Relaxed structures: Fm-3m Cu(110) on Cmce BaSiN2(010)

9 cells of Cu(110) on 2 of BaSiN2(010), with [1-10] along [001]; the film is strained by +4.6% and +0.0% in the plane and −1.7% along its normal. The learned potential PET-MAD placed the film on the substrate, for up to three pairs of terminations. DFT then relaxed up to 6 Å on each side of the interface, with the rest of the substrate held and the rest of the film rigid, and the same atoms of each slab alone.

The interface (Ba32Cu90N64Si32), relaxed in r2SCAN+rVV10:
218
Lattice="0 7.5741 0 -11.1989 0 0 0 0 48" pbc="T T F"
Ba -8.394 0.371 7.247
Ba -2.795 0.371 7.247
Ba -11.195 3.434 7.241
Ba -5.595 3.434 7.241
N -5.6 0.67 7.956
N 0 0.67 7.956
N -8.398 3.132 7.957
N -2.798 3.132 7.957
N -9.798 5.685 8.043
N -6.998 5.688 8.04
N -4.199 5.685 8.043
N -1.398 5.688 8.04
Si -8.396 4.818 8.522
Si -2.797 4.818 8.522
Si -11.197 6.558 8.521
Si -5.598 6.558 8.521
Si -11.196 1.087 9.682
Si -5.597 1.087 9.682
Si -8.396 2.716 9.684
Si -2.796 2.716 9.684
N -9.796 1.901 10.245
N -6.998 1.9 10.246
N -4.196 1.901 10.245
N -1.398 1.9 10.246
N -8.396 4.391 10.255
N -2.797 4.391 10.255
N -11.197 6.987 10.252
N -5.598 6.987 10.252
Ba -11.198 4.317 10.977
Ba -5.598 4.317 10.977
Ba -8.395 7.06 10.975
Ba -2.796 7.06 10.975
Ba -5.599 0.492 12.924
Ba 0 0.492 12.924
Ba -8.399 3.295 12.924
Ba -2.8 3.295 12.924
N -8.399 0.611 13.64
N -2.8 0.611 13.64
N -5.599 3.176 13.64
N 0 3.176 13.64
N -9.799 5.681 13.689
N -6.999 5.681 13.689
N -4.2 5.681 13.689
N -1.4 5.681 13.689
Si -5.599 4.85 14.234
Si 0 4.85 14.234
Si -8.399 6.511 14.234
Si -2.8 6.511 14.234
Si -8.399 1.063 15.355
Si -2.8 1.063 15.355
Si -5.599 2.724 15.355
Si 0 2.724 15.355
N -9.799 1.893 15.9
N -6.999 1.893 15.9
N -4.2 1.893 15.9
N -1.4 1.893 15.9
N -5.599 4.398 15.949
N 0 4.398 15.949
N -8.399 6.963 15.949
N -2.8 6.963 15.949
Ba -8.399 4.279 16.665
Ba -2.8 4.279 16.665
Ba -5.599 7.082 16.665
Ba 0 7.082 16.665
Ba -8.399 0.492 18.609
Ba -2.8 0.492 18.609
Ba -5.599 3.295 18.609
Ba 0 3.295 18.609
N -5.599 0.611 19.325
N 0 0.611 19.325
N -8.399 3.176 19.325
N -2.8 3.176 19.325
N -9.799 5.681 19.375
N -6.999 5.681 19.375
N -4.2 5.681 19.375
N -1.4 5.681 19.375
Si -8.399 4.85 19.919
Si -2.8 4.85 19.919
Si -5.599 6.511 19.919
Si 0 6.511 19.919
Si -5.599 1.063 21.04
Si 0 1.063 21.04
Si -8.399 2.724 21.04
Si -2.8 2.724 21.04
N -9.799 1.893 21.585
N -6.999 1.893 21.585
N -4.2 1.893 21.585
N -1.4 1.893 21.585
N -8.399 4.398 21.635
N -2.8 4.398 21.635
N -5.599 6.963 21.635
N 0 6.963 21.635
Ba -5.599 4.279 22.35
Ba 0 4.279 22.35
Ba -8.399 7.082 22.35
Ba -2.8 7.082 22.35
Ba -5.592 0.468 24.259
Ba -11.194 0.551 24.266
Ba -8.409 3.241 24.272
Ba -2.811 3.296 24.27
N -0.086 3.246 24.912
N -8.282 0.559 24.956
N -7 5.57 25.041
N -4.202 5.652 25.05
N -1.404 5.791 25.003
N -2.905 0.634 25.065
N -5.548 3.114 25.095
N -9.8 5.7 25.05
Si -0.045 4.893 25.528
Si -5.579 4.805 25.612
Si -8.353 6.483 25.556
Si -2.833 6.524 25.596
Si -0.043 2.757 26.636
Si -8.365 1.04 26.681
Si -2.831 1.062 26.788
Si -5.593 2.704 26.826
N -9.807 1.899 26.907
N -1.393 1.883 27.173
N -0.066 4.409 27.238
N -7.036 1.912 27.303
N -5.56 4.396 27.33
N -2.833 6.947 27.314
N -8.351 6.959 27.276
N -4.207 1.877 27.463
Ba -8.595 4.212 27.729
Ba -11.047 7.166 27.7
Ba -2.731 4.186 28.022
Ba -5.649 7.133 28.008
Cu -5.713 4.188 29.222
Cu -2.668 7.141 29.218
Cu -7.664 1.897 29.789
Cu -4.194 1.879 29.773
Cu -0.58 1.927 29.899
Cu -0.329 4.449 29.913
Cu -8.057 6.937 29.858
Cu -7.835 4.454 30.328
Cu -0.508 6.966 30.32
Cu -9.757 0.674 31.028
Cu -9.758 3.12 31.033
Cu -6.032 0.586 31.102
Cu -2.313 3.179 31.113
Cu -5.974 5.692 31.13
Cu -2.335 5.66 31.139
Cu -2.364 0.701 31.204
Cu -5.989 3.086 31.222
Cu -9.782 5.683 31.152
Cu -7.913 1.861 32.268
Cu -4.177 1.873 32.305
Cu -0.417 1.855 32.317
Cu -4.162 4.401 32.282
Cu -0.441 4.391 32.327
Cu -7.89 6.895 32.293
Cu -4.166 6.921 32.281
Cu -7.921 4.357 32.578
Cu -0.419 6.921 32.575
Cu -9.729 0.589 33.572
Cu -6.026 0.588 33.567
Cu -2.32 0.588 33.627
Cu -9.793 3.094 33.579
Cu -6.021 3.106 33.634
Cu -2.314 3.101 33.574
Cu -9.768 5.631 33.632
Cu -6.008 5.64 33.592
Cu -2.325 5.626 33.598
Cu -7.902 1.839 34.772
Cu -4.17 1.837 34.797
Cu -0.43 1.832 34.785
Cu -4.166 4.359 34.793
Cu -0.446 4.354 34.79
Cu -7.886 6.891 34.778
Cu -4.169 6.891 34.792
Cu -7.9 4.366 34.897
Cu -0.435 6.881 34.894
Cu -9.767 0.571 36.06
Cu -6.034 0.571 36.06
Cu -2.301 0.571 36.06
Cu -9.767 3.096 36.06
Cu -6.034 3.096 36.06
Cu -2.301 3.096 36.06
Cu -9.767 5.62 36.06
Cu -6.034 5.62 36.06
Cu -2.301 5.62 36.06
Cu -7.9 1.833 37.279
Cu -4.167 1.833 37.279
Cu -0.434 1.833 37.279
Cu -7.9 4.358 37.279
Cu -4.167 4.358 37.279
Cu -0.434 4.358 37.279
Cu -7.9 6.883 37.279
Cu -4.167 6.883 37.279
Cu -0.434 6.883 37.279
Cu -9.767 0.572 38.482
Cu -6.034 0.572 38.482
Cu -2.301 0.572 38.482
Cu -9.767 3.097 38.482
Cu -6.034 3.097 38.482
Cu -2.301 3.097 38.482
Cu -9.767 5.622 38.482
Cu -6.034 5.622 38.482
Cu -2.301 5.622 38.482
Cu -7.902 1.83 39.782
Cu -4.169 1.83 39.782
Cu -0.436 1.83 39.782
Cu -7.902 4.355 39.782
Cu -4.169 4.355 39.782
Cu -0.436 4.355 39.782
Cu -7.902 6.879 39.782
Cu -4.169 6.879 39.782
Cu -0.436 6.879 39.782
Cu -9.77 0.565 40.861
Cu -6.037 0.565 40.861
Cu -2.304 0.565 40.861
Cu -9.77 3.09 40.861
Cu -6.037 3.09 40.861
Cu -2.304 3.09 40.861
Cu -9.77 5.614 40.861
Cu -6.037 5.614 40.861
Cu -2.304 5.614 40.861

The strained slab of Fm-3m Cu(110) alone (Cu90), relaxed in r2SCAN+rVV10:
90
Lattice="0 7.5741 0 -11.1989 0 0 0 0 24" pbc="T T F"
Cu -7.896 1.823 6.568
Cu -4.164 1.824 6.568
Cu -0.431 1.824 6.568
Cu -7.897 4.348 6.567
Cu -4.164 4.348 6.568
Cu -0.431 4.349 6.568
Cu -7.896 6.873 6.568
Cu -4.164 6.873 6.568
Cu -0.431 6.873 6.568
Cu -9.763 0.561 7.631
Cu -6.03 0.562 7.632
Cu -2.297 0.562 7.631
Cu -9.763 3.086 7.631
Cu -6.03 3.087 7.631
Cu -2.297 3.087 7.631
Cu -9.763 5.611 7.631
Cu -6.03 5.611 7.632
Cu -2.297 5.612 7.632
Cu -7.896 1.825 8.936
Cu -4.163 1.826 8.936
Cu -0.43 1.824 8.936
Cu -7.896 4.35 8.936
Cu -0.43 4.349 8.936
Cu -4.163 4.351 8.936
Cu -7.896 6.874 8.937
Cu -4.162 6.875 8.936
Cu -0.43 6.874 8.936
Cu -9.762 0.563 10.144
Cu -6.029 0.562 10.144
Cu -2.296 0.562 10.144
Cu -9.762 3.088 10.144
Cu -6.029 3.087 10.144
Cu -2.296 3.087 10.144
Cu -9.762 5.612 10.144
Cu -6.029 5.612 10.144
Cu -2.296 5.611 10.144
Cu -7.896 1.825 11.37
Cu -4.163 1.823 11.37
Cu -0.43 1.826 11.369
Cu -7.896 4.35 11.369
Cu -4.163 4.348 11.37
Cu -0.43 4.35 11.37
Cu -7.896 6.875 11.37
Cu -4.163 6.873 11.37
Cu -0.43 6.875 11.37
Cu -9.762 0.563 12.611
Cu -6.029 0.563 12.611
Cu -2.296 0.563 12.611
Cu -9.762 3.087 12.611
Cu -6.029 3.087 12.611
Cu -2.296 3.087 12.611
Cu -9.762 5.612 12.611
Cu -6.029 5.612 12.611
Cu -2.296 5.612 12.611
Cu -7.896 1.825 13.831
Cu -4.163 1.825 13.831
Cu -0.43 1.825 13.831
Cu -7.896 4.35 13.831
Cu -4.163 4.35 13.831
Cu -0.43 4.35 13.831
Cu -7.896 6.875 13.831
Cu -4.163 6.875 13.831
Cu -0.43 6.875 13.831
Cu -9.762 0.564 15.033
Cu -6.029 0.564 15.033
Cu -2.296 0.564 15.033
Cu -9.762 3.089 15.033
Cu -6.029 3.089 15.033
Cu -2.296 3.089 15.033
Cu -9.762 5.614 15.033
Cu -6.029 5.614 15.033
Cu -2.296 5.614 15.033
Cu -7.898 1.822 16.334
Cu -4.165 1.822 16.334
Cu -0.432 1.822 16.334
Cu -7.898 4.346 16.334
Cu -4.165 4.346 16.334
Cu -0.432 4.346 16.334
Cu -7.898 6.871 16.334
Cu -4.165 6.871 16.334
Cu -0.432 6.871 16.334
Cu -9.765 0.557 17.412
Cu -6.032 0.557 17.412
Cu -2.299 0.557 17.412
Cu -9.765 3.081 17.412
Cu -6.032 3.081 17.412
Cu -2.299 3.081 17.412
Cu -9.765 5.606 17.412
Cu -6.032 5.606 17.412
Cu -2.299 5.606 17.412
